Relaxed crystal structures

YTa3N6 (Pnma), relaxed in r2SCAN:
{"group": "Pnma", "cell": {"a": 9.501, "b": 9.238, "c": 11.128}, "sites": [["Y", "8d", 0.7576, 0.0648, 0.6552], ["Ta", "8d", 0.4203, 0.0829, 0.1088], ["Ta", "4c", 0.4178, 0.75, 0.0934], ["Ta", "8d", 0.4298, 0.0867, 0.6025], ["Ta", "4c", 0.4367, 0.75, 0.6241], ["N", "8d", 0.2045, 0.0792, 0.1531], ["N", "4c", 0.2041, 0.75, 0.1686], ["N", "8d", 0.1169, 0.0825, 0.4792], ["N", "4c", 0.1209, 0.75, 0.4691], ["N", "8d", 0.529, 0.0799, 0.7824], ["N", "4c", 0.5283, 0.75, 0.7851], ["N", "8d", 0.4241, 0.0796, 0.4246], ["N", "4c", 0.4205, 0.75, 0.4283]]}

YTa3N6 (P21/m), relaxed in LDA:
{"group": "P2_1/m", "cell": {"a": 8.415, "b": 3.117, "c": 8.756, "beta": 107.66}, "sites": [["Y", "2e", 0.0768, 0.25, 0.196], ["Ta", "2e", 0.1647, 0.25, 0.5839], ["Ta", "2e", 0.4863, 0.25, 0.3275], ["Ta", "2e", 0.6814, 0.25, 0.0107], ["N", "2e", 0.1364, 0.25, 0.9479], ["N", "2e", 0.3847, 0.25, 0.5284], ["N", "2e", 0.4707, 0.25, 0.0937], ["N", "2e", 0.6925, 0.25, 0.7665], ["N", "2e", 0.7491, 0.25, 0.2726], ["N", "2e", 0.9243, 0.25, 0.5922]]}

YTa3N6 (Pnma), relaxed in LDA:
{"group": "Pnma", "cell": {"a": 9.356, "b": 9.142, "c": 10.999}, "sites": [["Y", "8d", 0.7566, 0.0663, 0.6558], ["Ta", "8d", 0.4219, 0.0839, 0.108], ["Ta", "4c", 0.417, 0.75, 0.0959], ["Ta", "8d", 0.4276, 0.0861, 0.6025], ["Ta", "4c", 0.4347, 0.75, 0.6224], ["N", "8d", 0.2058, 0.0791, 0.1555], ["N", "4c", 0.2057, 0.75, 0.1721], ["N", "8d", 0.1193, 0.0825, 0.4793], ["N", "4c", 0.1228, 0.75, 0.4699], ["N", "8d", 0.5273, 0.081, 0.7816], ["N", "4c", 0.528, 0.75, 0.7844], ["N", "8d", 0.4245, 0.0793, 0.4233], ["N", "4c", 0.4199, 0.75, 0.4278]]}
